Relaxed structures from a DFT study of these cases:
- an As dangling bond (backed by one Al, one Ga and one In) with added F near the interface of Al2O3 on As-terminated In0.5Ga0.5As(001)
- an As dangling bond (backed by one Al, one Ga and one In) near the interface of Al2O3 on As-terminated In0.5Ga0.5As(001)

They can include metastable forms and reference structures, such as a clean host or a free molecule. Learned potentials proposed many of the starting structures, and made any amorphous part.

A periodic cell (Al58As56FGa24H3In24O81, charge -2), relaxed in r2SCAN:
247
Lattice="11.849 0 0 0 11.7451 0 -0.5169 -0.4714 31.2563" pbc="T T T"
As 0.906 0.691 0.205
As 7.986 2.039 0.159
As 4.167 4.729 0.217
As 8.127 7.744 0.228
As 10.666 4.849 0.424
H 5.273 5.755 0.401
As 0.689 6.516 0.517
As 3.461 9.33 0.62
As 9.627 9.693 0.598
In 11.822 2.742 1.541
In 5.8 8.725 1.531
In 5.768 2.929 1.633
Ga 2.657 11.457 1.581
Ga 8.552 0.003 1.695
Ga 2.652 5.721 1.904
Ga 9.017 5.944 1.86
In 11.705 8.624 1.885
As 4.141 1.297 2.971
As 10.108 1.372 3.085
As 7.413 4.403 3.09
As 4.218 7.193 3.176
As 7.287 10.173 3.173
As 1.449 4.1 3.275
As 1.423 10.133 3.301
As 10.155 7.29 3.507
Ga 8.726 2.821 4.558
In 5.693 11.664 4.613
Ga 2.89 2.715 4.651
In 5.752 5.712 4.678
Ga 2.846 8.64 4.67
In 11.619 11.625 4.661
In 11.753 5.636 4.756
Ga 8.678 8.756 4.759
As 1.47 1.288 6.107
As 7.362 1.356 6.056
As 4.212 4.189 6.141
As 10.065 4.213 6.136
As 1.497 7.173 6.145
As 7.325 7.219 6.147
As 4.176 10.147 6.122
As 10.079 10.175 6.188
Ga 8.716 -0.089 7.59
In -0.123 2.77 7.589
In 5.813 2.767 7.637
Ga 2.843 5.691 7.588
Ga 8.719 5.737 7.586
In 5.763 8.696 7.641
In 11.717 8.65 7.604
Ga 2.814 11.58 7.61
As 1.468 4.255 9.048
As 4.203 1.287 9.077
As 10.114 1.319 9.051
As 7.376 4.284 9.082
As 4.185 7.159 9.053
As 10.098 7.182 9.051
As 1.469 10.116 9.075
As 7.386 10.179 9.063
In -0.128 -0.144 10.541
Ga 2.846 2.791 10.516
Ga 8.77 2.805 10.511
In -0.168 5.689 10.532
Ga 2.833 8.611 10.534
Ga 8.753 8.695 10.524
In 5.818 -0.136 10.605
In 5.758 5.729 10.589
As 1.462 1.371 11.965
As 7.426 1.396 12.015
As 4.192 4.209 12.045
As 10.124 4.197 12.014
As 1.43 7.152 11.971
As 7.373 7.236 11.981
As 4.249 10.041 11.974
As 10.139 10.136 11.999
Ga 2.887 -0.145 13.306
Ga 8.711 5.705 13.389
Ga 8.838 -0.047 13.463
Ga 2.733 5.65 13.462
In -0.127 8.633 13.484
In -0.12 2.764 13.57
In 5.858 2.823 13.599
In 5.842 8.659 13.604
As 4.252 1.186 14.827
As 10.037 7.129 14.847
As 1.508 10.221 14.76
As 4.102 7.094 14.873
As 7.526 10.254 14.905
As 7.436 4.394 15.038
As 10.194 1.296 15.102
As 1.43 4.227 15.091
Ga 2.966 8.853 16.213
Ga 2.828 2.502 16.385
Ga 8.866 8.747 16.364
In 5.886 -0.146 16.482
Ga 8.785 2.859 16.53
In 5.617 5.716 16.536
In -0.249 5.792 16.474
In -0.038 11.453 16.554
As 0.901 7.963 17.45
As 6.656 7.955 17.531
As 2.149 0.543 17.72
As 7.063 1.814 17.726
As 4.478 3.631 17.737
As 4.744 9.609 17.807
As 10.758 9.409 17.92
As 9.973 4.605 18.231
F 8.472 10.511 18.667
H 1.256 7.651 18.889
Al 2.921 4.02 19.406
O -0.038 2.096 19.826
O 1.347 4.764 19.791
O 6.805 5.853 19.833
Al -0.214 3.883 19.866
Al 1.514 1.13 19.952
Al 8.565 5.68 19.995
Al 6.84 7.81 19.964
Al 7.378 1.764 20.071
O 6.764 9.527 20.34
O 4.46 0.352 20.383
O 9.026 2.405 20.444
Al 8.278 10.547 20.359
Al 10.419 1.297 20.541
O 2.688 2.505 20.481
O 8.677 7.44 20.483
O 3.743 5.151 20.609
Al 5.594 10.832 20.646
O 9.855 -0.311 20.694
O 7.131 0.151 20.8
Al 4.387 1.974 20.791
O 6.012 2.751 20.771
Al 5.406 5.687 20.884
Al 2.08 5.86 21.095
O 5.369 7.443 21.11
O 0.988 -0.007 21.161
O 2.569 7.555 21.419
O 11.132 3.899 21.614
O 8.669 4.901 21.608
O 0.335 6.437 21.631
Al 9.707 8.248 21.774
O 11.433 8.922 21.816
Al 4.105 8.316 21.995
O 8.848 9.753 21.99
O 4.646 10.039 22.02
Al 9.308 3.27 22.081
Al 0.56 10.469 22.221
O 10.357 1.388 22.354
O 6.163 5.085 22.414
Al 1.001 7.933 22.356
O 4.27 2.67 22.525
Al 6.129 3.279 22.494
Al 9.689 11.282 22.548
O 1.899 4.781 22.569
O 7.767 2.53 22.712
Al 0.085 5.069 22.671
Al 7.828 5.859 22.888
Al 2.65 3.274 22.963
O 1.83 9.507 22.974
O 9.248 7.061 23.058
Al 11.3 2.212 23.542
O 1.197 2.421 23.523
O 11.238 11.002 23.501
Al 4.768 10.986 23.552
O 5.864 0.76 23.709
O 4.019 7.744 23.712
O 10.039 3.388 23.809
O 8.507 -0.105 23.859
Al 7.507 1.342 23.969
O 3.507 0.535 24.135
O 1.199 7.426 24.074
O 6.976 7.076 24.192
O 5.983 3.183 24.325
O 6.131 10.012 24.319
O 8.153 4.935 24.421
O -0.36 5.295 24.379
Al 4.612 1.937 24.456
Al 2.523 8.663 24.501
O 3.19 3.31 24.733
Al 8.711 7.5 24.71
Al 5.312 7.219 24.775
O 3.741 9.992 24.811
Al 7.803 10.297 24.857
O 9.027 9.131 24.98
Al 6.559 4.638 25.105
Al 9.856 4.7 25.084
Al -0.326 -0.295 25.186
O -0.335 1.523 25.188
O 5.032 5.528 25.32
Al 0.815 6.234 25.304
Al 1.446 2.368 25.365
Al 2.949 -0.318 25.637
O 7.968 1.667 25.702
O 1.199 10.747 25.749
Al 3.556 4.64 25.879
O 9.607 6.54 25.929
Al 5.343 9.89 25.948
O 2.424 5.921 25.964
O 2.409 1.245 26.344
O 4.949 1.907 26.276
O 5.298 8.128 26.313
O 2.205 8.484 26.282
O 10.208 -0.086 26.38
Al 9.689 1.712 26.42
O 0.948 3.639 26.384
O 9.813 3.571 26.474
O 7.084 10.325 26.522
Al 6.605 2.288 26.674
O 6.76 4.067 26.74
O 0.279 6.745 26.918
O 4.349 11.067 26.87
Al 10.501 7.483 27.228
O 11.106 9.174 27.243
Al 1.069 9.556 27.261
Al 3.523 1.999 27.548
O 3.523 3.831 27.489
Al 2.113 7.024 27.467
Al 10.602 10.78 27.877
Al 5.17 7.607 28.028
Al 1.065 3.604 28.097
Al 7.713 9.956 28.135
O 9.445 1.858 28.247
O 3.791 6.515 28.244
O 8.44 8.36 28.184
O 6.944 1.964 28.347
Al 9.665 3.663 28.274
Al 6.725 4.809 28.332
O 0.452 11.106 28.285
O 6.548 6.552 28.416
O 1.741 8.464 28.624
Al 4.755 11.162 28.623
O 1.869 2.094 28.68
O 9.064 11.019 28.689
O 11.309 4.047 28.773
O 8.425 4.864 28.774
O 1.652 5.239 28.769
O 10.312 6.697 28.836
O 4.674 9.129 28.797
O 4.485 1.284 28.898
Al 3.579 4.877 28.996
O 6.564 11.088 28.957
Al 8.057 0.746 29.09
Al 8.415 6.809 29.07
O 5.437 4.038 29.235
O 2.964 11.023 29.189
Al 1.528 0.407 29.321
Al -0.122 5.69 29.387
Al 5.734 2.292 29.635
Al 3.023 9.265 29.565
H 9.551 9.409 30.428

A periodic cell (Al58As56FGa24H3In24O81, charge -1, net moment 1 μB), relaxed in r2SCAN:
247
Lattice="11.849 0 0 0 11.7451 0 -0.5169 -0.4714 31.2563" pbc="T T T"
As 0.896 0.69 0.205
As 7.991 2.033 0.17
As 4.172 4.738 0.235
As 8.124 7.751 0.229
As 10.671 4.869 0.439
H 5.281 5.762 0.415
As 0.697 6.531 0.537
As 3.451 9.331 0.627
As 9.621 9.699 0.608
In 11.817 2.748 1.539
In 5.793 8.735 1.533
In 5.767 2.935 1.642
Ga 2.649 11.462 1.581
Ga 8.545 0.008 1.707
Ga 2.654 5.731 1.921
Ga 9.013 5.96 1.867
In 11.699 8.638 1.895
As 4.13 1.308 2.974
As 10.099 1.387 3.092
As 7.409 4.415 3.095
As 4.212 7.21 3.189
As 7.273 10.182 3.182
As 1.439 4.108 3.281
As 1.415 10.147 3.309
As 10.146 7.306 3.516
In 5.677 -0.068 4.615
Ga 8.715 2.837 4.563
Ga 2.88 2.725 4.654
In 5.744 5.723 4.68
Ga 2.832 8.655 4.677
In 11.608 11.639 4.663
In 11.742 5.649 4.755
Ga 8.666 8.772 4.763
As 1.455 1.304 6.112
As 7.342 1.375 6.062
As 4.198 4.206 6.145
As 10.048 4.236 6.142
As 4.158 10.167 6.132
As 1.477 7.19 6.151
As 7.31 7.237 6.151
As 10.062 10.195 6.193
Ga 8.696 -0.068 7.586
In 5.792 2.785 7.642
In 11.708 2.788 7.581
Ga 2.826 5.707 7.583
Ga 8.702 5.762 7.589
In 5.745 8.714 7.636
In 11.695 8.669 7.605
Ga 2.792 11.598 7.615
As 10.094 1.343 9.049
As 1.444 4.275 9.045
As 4.163 7.181 9.049
As 4.17 1.314 9.088
As 7.36 4.306 9.087
As 10.073 7.212 9.066
As 1.441 10.138 9.085
As 7.363 10.202 9.063
In -0.161 -0.118 10.54
Ga 2.803 2.814 10.521
Ga 8.758 2.83 10.505
In 11.662 5.709 10.521
Ga 2.805 8.626 10.525
Ga 8.725 8.731 10.53
In 5.79 -0.115 10.592
In 5.739 5.757 10.576
As 1.405 1.404 11.987
As 7.406 1.419 12.001
As 4.158 4.245 12.034
As 10.115 4.219 12.022
As 1.399 7.173 11.971
As 7.343 7.266 11.985
As 4.216 10.063 11.964
As 10.107 10.176 12.019
Ga 2.83 -0.141 13.277
Ga 8.712 5.748 13.364
Ga 8.795 -0.007 13.472
In 5.83 2.852 13.545
Ga 2.707 5.677 13.454
In -0.158 8.653 13.475
In -0.162 2.798 13.622
In 5.805 8.694 13.594
As 4.224 1.203 14.761
As 1.464 10.243 14.76
As 4.049 7.143 14.871
As 10.012 7.159 14.855
As 7.49 10.288 14.913
As 7.397 4.438 14.983
As 1.427 4.263 15.118
As 10.114 1.343 15.166
Ga 2.917 8.888 16.231
Ga 2.841 2.499 16.332
In 5.772 -0.154 16.432
Ga 8.839 8.785 16.357
Ga 8.683 2.948 16.518
In 5.633 5.794 16.462
In 11.574 5.822 16.478
In -0.07 11.485 16.552
As 0.847 8 17.476
As 6.646 7.985 17.531
As 4.569 3.648 17.64
As 2.146 0.558 17.679
As 6.888 1.874 17.738
As 4.718 9.616 17.822
As 10.711 9.456 17.926
As 9.981 4.582 18.224
F 8.438 10.724 18.632
H 1.197 7.691 18.918
Al 3.012 3.958 19.399
O 1.419 4.713 19.731
O -0.01 2.073 19.811
Al -0.165 3.862 19.84
O 6.834 5.837 19.811
Al 1.538 1.099 19.927
Al 8.591 5.666 19.997
Al 6.873 7.796 19.957
Al 7.36 1.765 20.117
O 6.815 9.521 20.298
Al 8.314 10.559 20.332
O 4.481 0.302 20.402
O 9.03 2.376 20.415
O 2.749 2.451 20.409
Al 10.445 1.29 20.54
O 8.705 7.427 20.466
O 3.79 5.124 20.57
Al 5.633 10.799 20.663
O 9.893 11.423 20.687
O 7.153 0.143 20.808
O 5.979 2.731 20.792
Al 4.383 1.899 20.883
Al 5.442 5.677 20.872
O 1.022 -0.031 21.144
Al 2.117 5.826 21.06
O 5.408 7.433 21.1
O 2.612 7.519 21.4
O 11.152 3.896 21.576
O 8.684 4.885 21.604
O 0.376 6.408 21.586
Al 9.728 8.236 21.768
O 11.46 8.896 21.807
Al 4.136 8.289 21.999
O 8.87 9.744 21.965
O 4.696 10.005 22.031
Al 9.331 3.255 22.07
Al 0.588 10.447 22.211
O 10.375 1.391 22.345
Al 1.038 7.905 22.33
O 6.18 5.074 22.404
Al 6.135 3.276 22.511
O 1.922 4.753 22.536
Al 9.709 11.264 22.542
O 4.25 2.652 22.557
Al 0.106 5.056 22.649
O 7.777 2.515 22.689
Al 7.844 5.841 22.896
Al 2.66 3.284 23.047
O 9.263 7.047 23.047
O 1.864 9.481 22.95
O 11.264 10.995 23.487
Al 11.309 2.193 23.559
O 1.206 2.416 23.557
Al 4.789 10.966 23.563
O 5.877 0.756 23.688
O 4.047 7.717 23.711
O 8.527 -0.113 23.849
O 10.06 3.385 23.792
Al 7.521 1.331 23.96
O 1.229 7.399 24.047
O 3.528 0.514 24.147
O 6.999 7.063 24.191
O 5.996 3.171 24.326
O 6.157 10.016 24.334
O 8.166 4.91 24.42
O -0.337 5.281 24.36
Al 4.628 1.915 24.477
Al 2.544 8.639 24.495
Al 8.733 7.495 24.703
O 3.21 3.303 24.775
Al 5.337 7.2 24.786
O 3.76 9.968 24.811
Al 7.83 10.296 24.871
O 9.056 9.128 24.955
Al 6.582 4.615 25.127
Al 9.876 4.691 25.083
Al -0.323 -0.328 25.186
O -0.34 1.498 25.198
O 5.058 5.511 25.337
Al 0.83 6.227 25.293
Al 1.436 2.337 25.404
Al 2.965 -0.345 25.645
O 7.978 1.648 25.696
O 1.21 10.727 25.741
Al 3.581 4.633 25.914
O 9.623 6.526 25.917
O 2.432 5.898 25.964
Al 5.368 9.873 25.96
O 4.967 1.886 26.286
O 5.319 8.111 26.32
O 2.211 8.46 26.272
O 10.208 -0.117 26.377
O 2.423 1.219 26.355
Al 9.701 1.689 26.422
O 0.94 3.613 26.408
O 9.825 3.553 26.467
O 7.112 10.304 26.532
Al 6.624 2.26 26.69
O 6.776 4.038 26.756
O 0.286 6.732 26.903
O 4.367 11.044 26.875
Al 10.511 7.463 27.232
O 11.116 9.155 27.24
Al 1.078 9.533 27.257
O 3.534 3.812 27.511
Al 2.113 7.001 27.47
Al 3.532 1.98 27.566
Al 10.613 10.759 27.88
Al 5.178 7.586 28.036
Al 1.069 3.586 28.119
Al 7.731 9.931 28.148
O 9.456 1.838 28.243
O 3.798 6.491 28.241
O 8.463 8.334 28.177
Al 9.674 3.644 28.27
Al 6.734 4.788 28.348
O 0.463 11.089 28.28
O 6.957 1.934 28.359
O 6.557 6.532 28.424
O 1.75 8.444 28.619
Al 4.766 11.138 28.633
O 1.882 2.075 28.69
O 9.08 10.997 28.7
O 11.312 4.023 28.793
O 8.438 4.845 28.779
O 1.652 5.226 28.782
O 10.326 6.674 28.838
O 4.679 9.107 28.805
O 4.499 1.261 28.907
Al 3.584 4.863 29.015
O 6.577 11.059 28.968
Al 8.069 0.72 29.104
Al 8.429 6.788 29.076
O 2.971 11.005 29.19
Al 1.534 0.387 29.326
O 5.45 4.014 29.252
Al -0.125 5.664 29.419
Al 5.747 2.268 29.646
Al 3.025 9.248 29.567
H 9.547 9.42 30.44

A periodic cell (Al58As56FGa24H3In24O81), relaxed in HSE06:
247
Lattice="11.849 0 0 0 11.7451 0 -0.5169 -0.4714 31.2563" pbc="T T T"
As 0.88 0.678 0.206
As 7.997 2.029 0.18
As 4.194 4.752 0.247
As 8.122 7.754 0.245
As 10.684 4.876 0.447
H 5.298 5.782 0.421
As 0.695 6.536 0.553
As 3.431 9.309 0.631
As 9.61 9.692 0.622
In -0.027 2.747 1.537
In 5.783 8.747 1.53
In 5.762 2.935 1.642
Ga 2.648 11.461 1.572
Ga 8.542 0.008 1.713
Ga 2.659 5.741 1.923
Ga 9.01 5.961 1.87
In 11.693 8.645 1.894
As 4.128 1.312 2.973
As 10.101 1.393 3.093
As 7.402 4.414 3.093
As 4.213 7.222 3.193
As 7.26 10.188 3.182
As 1.431 4.117 3.278
As 1.409 10.152 3.304
As 10.146 7.312 3.516
In 5.668 -0.063 4.613
Ga 2.872 2.73 4.65
Ga 8.71 2.843 4.562
In 5.742 5.728 4.673
In 11.737 5.656 4.749
Ga 2.822 8.661 4.677
In 11.603 11.641 4.656
Ga 8.657 8.778 4.757
As 1.44 1.31 6.112
As 7.324 1.385 6.064
As 4.194 4.217 6.142
As 10.043 4.25 6.143
As 7.299 7.243 6.15
As 4.148 10.18 6.135
As 1.459 7.2 6.155
As 10.056 10.206 6.191
Ga 8.682 -0.057 7.579
In 5.778 2.798 7.641
In 11.696 2.798 7.57
Ga 2.816 5.715 7.574
Ga 8.695 5.777 7.588
In 5.734 8.722 7.624
In 11.68 8.681 7.602
Ga 2.775 11.608 7.616
As 10.084 1.359 9.045
As 1.424 4.285 9.04
As 4.152 7.195 9.045
As 4.15 1.333 9.096
As 7.348 4.319 9.09
As 10.062 7.231 9.078
As 1.415 10.151 9.095
As 7.343 10.211 9.059
In 11.662 -0.102 10.537
Ga 2.77 2.827 10.524
Ga 8.754 2.847 10.501
In 11.656 5.722 10.51
Ga 2.786 8.632 10.517
Ga 8.706 8.754 10.531
In 5.769 -0.106 10.575
In 5.727 5.777 10.561
As 1.352 1.429 12.009
As 7.388 1.427 11.985
As 10.123 4.235 12.032
As 4.139 4.271 12.023
As 1.377 7.184 11.981
As 7.314 7.291 11.991
As 4.196 10.076 11.957
As 10.087 10.202 12.036
Ga 2.778 -0.145 13.248
Ga 8.72 5.785 13.332
Ga 8.762 0.019 13.478
In 5.807 2.867 13.49
Ga 2.696 5.69 13.454
In -0.181 8.668 13.469
In 5.772 8.718 13.592
In -0.196 2.821 13.676
As 4.209 1.207 14.699
As 1.429 10.256 14.766
As 7.379 4.455 14.924
As 4.013 7.169 14.89
As 9.996 7.182 14.863
As 7.447 10.322 14.924
As 10.037 1.38 15.226
As 1.434 4.289 15.163
Ga 2.842 2.459 16.28
Ga 8.818 8.823 16.34
Ga 2.874 8.912 16.254
In 5.671 -0.158 16.399
In 5.707 5.869 16.378
In -0.095 -0.224 16.542
Ga 8.587 3.021 16.534
In 11.545 5.846 16.489
As 4.692 3.631 17.55
As 0.782 8.038 17.493
As 6.635 8.023 17.532
As 2.151 0.549 17.661
As 6.624 1.996 17.768
As 4.701 9.619 17.832
As 10.671 9.51 17.914
As 9.992 4.562 18.232
F 8.421 10.949 18.628
H 1.122 7.732 18.937
Al 3.114 3.873 19.434
O 1.51 4.65 19.671
O 0.013 2.05 19.806
Al -0.107 3.838 19.824
O 6.866 5.836 19.797
Al 1.552 1.059 19.923
Al 8.618 5.667 20.01
Al 6.908 7.797 19.953
Al 7.334 1.78 20.167
O 6.861 9.534 20.251
Al 8.344 10.594 20.311
O 4.5 0.257 20.427
O 2.802 2.387 20.397
O 9.021 2.364 20.389
Al 10.453 1.299 20.541
O 3.849 5.105 20.53
O 8.729 7.426 20.456
Al 5.67 10.778 20.689
O 9.922 11.43 20.697
O 7.162 0.149 20.82
O 5.944 2.719 20.826
Al 5.487 5.68 20.869
Al 4.388 1.824 20.976
Al 2.165 5.798 21.026
O 1.044 -0.069 21.134
O 5.45 7.433 21.095
O 2.66 7.489 21.381
O 11.184 3.893 21.547
O 0.432 6.376 21.536
O 8.702 4.878 21.608
Al 9.729 8.239 21.771
O 11.473 8.861 21.809
O 8.884 9.753 21.941
Al 4.169 8.272 22.005
O 4.743 9.98 22.047
Al 9.347 3.248 22.066
Al 0.592 10.419 22.207
O 10.379 1.413 22.339
Al 1.074 7.877 22.301
O 6.2 5.067 22.399
Al 6.14 3.276 22.535
O 1.959 4.728 22.496
Al 9.716 11.261 22.545
O 4.242 2.64 22.595
Al 0.145 5.044 22.628
O 7.783 2.506 22.671
Al 7.859 5.826 22.91
O 1.88 9.453 22.924
O 9.252 7.049 23.04
Al 2.673 3.291 23.1
O 11.274 10.995 23.476
Al 11.321 2.198 23.563
O 1.214 2.431 23.576
Al 4.803 10.954 23.58
O 5.882 0.76 23.671
O 4.072 7.703 23.71
O 8.532 -0.116 23.848
O 10.079 3.398 23.774
Al 7.525 1.33 23.959
O 1.264 7.366 24.013
O 3.549 0.499 24.157
O 7.006 7.037 24.213
O 6.015 3.165 24.337
O -0.304 5.271 24.338
O 8.181 4.897 24.428
O 6.165 10.027 24.356
Al 4.639 1.905 24.497
Al 2.558 8.622 24.477
Al 8.739 7.488 24.705
O 3.227 3.303 24.803
Al 5.344 7.183 24.803
O 3.764 9.954 24.807
O 9.052 9.122 24.937
Al 7.837 10.298 24.889
Al 6.599 4.61 25.147
Al 9.899 4.689 25.079
Al -0.316 -0.33 25.184
O -0.328 1.489 25.189
Al 0.853 6.222 25.281
Al 1.432 2.322 25.425
O 5.07 5.496 25.351
Al 2.975 -0.359 25.65
O 7.976 1.639 25.695
O 1.213 10.726 25.736
Al 3.594 4.626 25.946
O 9.652 6.519 25.901
O 2.448 5.893 25.963
Al 5.377 9.858 25.976
O 2.195 8.455 26.243
O 4.975 1.877 26.294
O 5.318 8.097 26.33
O 10.219 -0.116 26.376
O 2.435 1.207 26.354
Al 9.689 1.68 26.434
O 0.948 3.599 26.424
O 9.833 3.542 26.458
O 7.12 10.282 26.546
Al 6.628 2.252 26.7
O 6.784 4.028 26.771
O 0.308 6.723 26.889
O 4.37 11.027 26.877
Al 10.54 7.44 27.23
O 11.115 9.142 27.233
Al 1.075 9.53 27.247
Al 2.124 7.016 27.448
O 3.539 3.8 27.532
Al 3.529 1.968 27.578
Al 10.615 10.746 27.877
Al 5.175 7.57 28.05
Al 1.067 3.564 28.136
O 9.445 1.837 28.24
O 3.784 6.481 28.243
O 8.451 8.324 28.203
Al 7.731 9.918 28.165
Al 9.671 3.639 28.265
O 0.464 11.069 28.278
O 6.956 1.915 28.364
Al 6.732 4.775 28.369
O 6.548 6.516 28.441
O 1.765 8.447 28.594
Al 4.768 11.127 28.636
O 1.883 2.051 28.69
O 9.082 10.992 28.695
O 11.306 4.001 28.797
O 8.44 4.841 28.78
O 1.647 5.183 28.817
O 10.336 6.656 28.83
O 4.681 9.095 28.811
O 4.501 1.245 28.909
Al 3.557 4.857 29.031
O 6.578 11.047 28.976
Al 8.064 0.706 29.11
Al 8.432 6.779 29.087
O 2.976 10.995 29.197
Al 1.533 0.367 29.331
O 5.458 3.993 29.269
Al -0.132 5.634 29.442
Al 5.747 2.252 29.649
Al 3.027 9.24 29.568
H 9.519 9.429 30.453

A periodic cell (Al58As56FGa24H3In24O81, charge -1, net moment 1 μB), relaxed in HSE06:
247
Lattice="11.849 0 0 0 11.7451 0 -0.5169 -0.4714 31.2563" pbc="T T T"
As 0.893 0.686 0.207
As 7.991 2.034 0.17
As 4.19 4.742 0.232
As 8.125 7.752 0.242
As 10.679 4.865 0.434
H 5.291 5.772 0.416
As 0.69 6.527 0.536
As 3.441 9.314 0.627
As 9.615 9.69 0.615
In 11.821 2.746 1.538
In 5.79 8.738 1.528
In 5.762 2.93 1.636
Ga 2.654 11.46 1.575
Ga 8.545 0.006 1.705
Ga 2.657 5.733 1.909
Ga 9.013 5.952 1.863
In 11.698 8.635 1.888
As 4.137 1.304 2.972
As 10.105 1.383 3.087
As 7.405 4.406 3.087
As 4.218 7.209 3.18
As 7.269 10.181 3.175
As 1.437 4.112 3.272
As 1.414 10.143 3.298
As 10.152 7.3 3.509
Ga 2.878 2.724 4.648
Ga 8.718 2.832 4.559
In 5.679 11.672 4.613
In 11.744 5.647 4.75
In 5.746 5.721 4.67
Ga 2.833 8.651 4.67
In 11.611 11.633 4.655
Ga 8.666 8.767 4.755
As 1.45 1.3 6.107
As 7.34 1.37 6.058
As 4.203 4.205 6.137
As 10.055 4.234 6.137
As 1.474 7.187 6.148
As 7.308 7.231 6.144
As 4.162 10.164 6.127
As 10.068 10.191 6.186
Ga 8.698 -0.073 7.583
In 5.793 2.784 7.635
In 11.709 2.785 7.577
Ga 2.827 5.705 7.58
Ga 8.706 5.759 7.586
In 5.747 8.709 7.629
In 11.696 8.667 7.6
Ga 2.793 11.597 7.612
As 10.1 1.34 9.046
As 1.441 4.271 9.042
As 4.169 7.179 9.047
As 4.176 1.314 9.084
As 7.357 4.302 9.082
As 10.08 7.21 9.064
As 1.437 10.135 9.082
As 7.361 10.195 9.058
In -0.16 -0.121 10.538
Ga 2.806 2.813 10.52
Ga 8.759 2.826 10.504
In 11.665 5.707 10.518
Ga 2.807 8.625 10.524
Ga 8.728 8.727 10.53
In 5.793 -0.118 10.585
In 5.74 5.753 10.571
As 1.402 1.402 11.986
As 7.402 1.413 11.999
As 4.165 4.244 12.033
As 10.12 4.218 12.019
As 1.398 7.17 11.972
As 7.339 7.262 11.984
As 4.223 10.064 11.961
As 10.113 10.174 12.02
Ga 2.835 -0.14 13.275
Ga 8.709 5.742 13.363
Ga 8.795 -0.011 13.474
In 5.831 2.848 13.543
Ga 2.71 5.675 13.457
In -0.157 8.651 13.475
In -0.161 2.799 13.618
In 5.804 8.69 13.589
As 4.225 1.209 14.766
As 1.466 10.24 14.756
As 4.057 7.145 14.872
As 10.014 7.157 14.853
As 7.478 10.284 14.911
As 7.393 4.432 14.987
As 1.421 4.262 15.119
As 10.121 1.344 15.163
Ga 2.919 8.89 16.231
Ga 2.836 2.502 16.34
Ga 8.836 8.783 16.349
In 5.767 -0.152 16.428
Ga 8.686 2.944 16.522
In 5.631 5.791 16.462
In 11.57 5.821 16.477
In -0.061 11.489 16.539
As 0.834 8.006 17.457
As 6.635 7.987 17.528
As 4.582 3.64 17.645
As 2.153 0.545 17.679
As 6.877 1.877 17.742
As 4.726 9.617 17.817
As 10.716 9.465 17.903
As 9.989 4.576 18.23
F 8.46 10.723 18.651
H 1.181 7.699 18.899
Al 3.019 3.952 19.408
O 1.428 4.706 19.74
O -0.007 2.067 19.819
O 6.839 5.845 19.819
Al 1.538 1.089 19.93
Al -0.156 3.854 19.851
Al 8.595 5.672 20.003
Al 6.873 7.798 19.957
Al 7.366 1.76 20.124
O 6.817 9.523 20.302
Al 8.317 10.561 20.346
O 4.488 0.299 20.41
O 2.757 2.442 20.414
O 9.036 2.371 20.425
O 8.709 7.43 20.468
Al 10.453 1.289 20.56
O 3.798 5.125 20.573
Al 5.637 10.799 20.67
O 9.893 11.427 20.711
O 7.154 0.141 20.813
O 5.986 2.723 20.8
Al 4.391 1.894 20.885
Al 5.448 5.68 20.877
O 1.008 -0.04 21.142
Al 2.126 5.824 21.064
O 5.41 7.433 21.106
O 2.616 7.519 21.401
O 11.165 3.889 21.587
O 8.692 4.883 21.606
O 0.387 6.401 21.59
Al 9.717 8.237 21.776
O 11.452 8.884 21.815
Al 4.138 8.291 22.002
O 8.869 9.746 21.972
O 4.698 10.006 22.037
Al 9.335 3.253 22.076
Al 0.572 10.44 22.209
Al 1.04 7.9 22.328
O 10.375 1.395 22.361
O 6.187 5.068 22.404
Al 6.141 3.27 22.516
O 1.936 4.756 22.539
O 4.258 2.652 22.559
Al 9.704 11.264 22.557
O 7.782 2.513 22.697
Al 0.123 5.051 22.655
Al 7.847 5.829 22.898
O 1.852 9.478 22.944
Al 2.673 3.288 23.046
O 9.238 7.051 23.05
O 11.259 10.991 23.493
Al 11.321 2.209 23.555
O 1.215 2.433 23.55
Al 4.786 10.969 23.569
O 5.877 0.759 23.696
O 4.045 7.725 23.713
O 10.068 3.394 23.793
O 8.517 -0.119 23.861
Al 7.519 1.331 23.968
O 1.233 7.397 24.044
O 3.534 0.517 24.15
O 6.985 7.034 24.219
O 6.002 3.175 24.331
O 6.143 10.016 24.342
O 8.174 4.911 24.425
O -0.327 5.283 24.363
Al 4.631 1.918 24.482
Al 2.538 8.645 24.486
Al 8.718 7.481 24.712
O 3.215 3.305 24.773
Al 5.321 7.197 24.795
O 3.75 9.973 24.81
Al 7.814 10.289 24.876
O 9.026 9.113 24.962
Al 6.578 4.633 25.12
Al 9.883 4.691 25.083
Al -0.313 -0.307 25.185
O -0.311 1.505 25.183
O 5.043 5.508 25.337
Al 0.836 6.233 25.294
Al 1.445 2.342 25.396
Al 2.966 -0.338 25.646
O 7.972 1.652 25.701
O 1.21 10.739 25.746
Al 3.57 4.631 25.919
O 9.635 6.527 25.917
O 2.436 5.909 25.968
Al 5.356 9.87 25.965
O 4.964 1.896 26.288
O 5.3 8.11 26.325
O 2.194 8.471 26.258
O 10.224 -0.09 26.379
O 2.428 1.226 26.35
Al 9.681 1.697 26.435
O 0.959 3.617 26.406
O 9.825 3.552 26.467
O 7.098 10.295 26.536
Al 6.617 2.281 26.683
O 6.773 4.056 26.751
O 0.297 6.737 26.907
O 4.36 11.046 26.874
Al 10.523 7.46 27.23
O 11.109 9.159 27.236
Al 1.069 9.544 27.252
O 3.53 3.816 27.516
Al 2.121 7.03 27.453
Al 3.527 1.984 27.565
Al 10.61 10.765 27.874
Al 5.169 7.588 28.043
Al 1.069 3.58 28.117
O 9.441 1.851 28.248
O 3.782 6.501 28.248
O 8.445 8.344 28.202
Al 7.721 9.937 28.151
Al 9.666 3.653 28.271
Al 6.727 4.796 28.348
O 0.458 11.083 28.284
O 6.95 1.943 28.35
O 6.546 6.537 28.432
O 1.759 8.462 28.604
Al 4.763 11.147 28.628
O 1.877 2.068 28.685
O 9.072 11.008 28.685
O 11.308 4.021 28.781
O 8.431 4.856 28.774
O 1.649 5.201 28.804
O 10.325 6.675 28.832
O 4.68 9.113 28.807
O 4.495 1.266 28.904
Al 3.561 4.87 29.015
O 6.573 11.071 28.965
Al 8.054 0.726 29.096
Al 8.424 6.795 29.081
O 2.974 11.011 29.196
Al 1.532 0.385 29.326
O 5.449 4.018 29.251
Al -0.128 5.656 29.416
Al 5.743 2.276 29.636
Al 3.028 9.255 29.567
H 9.524 9.424 30.444
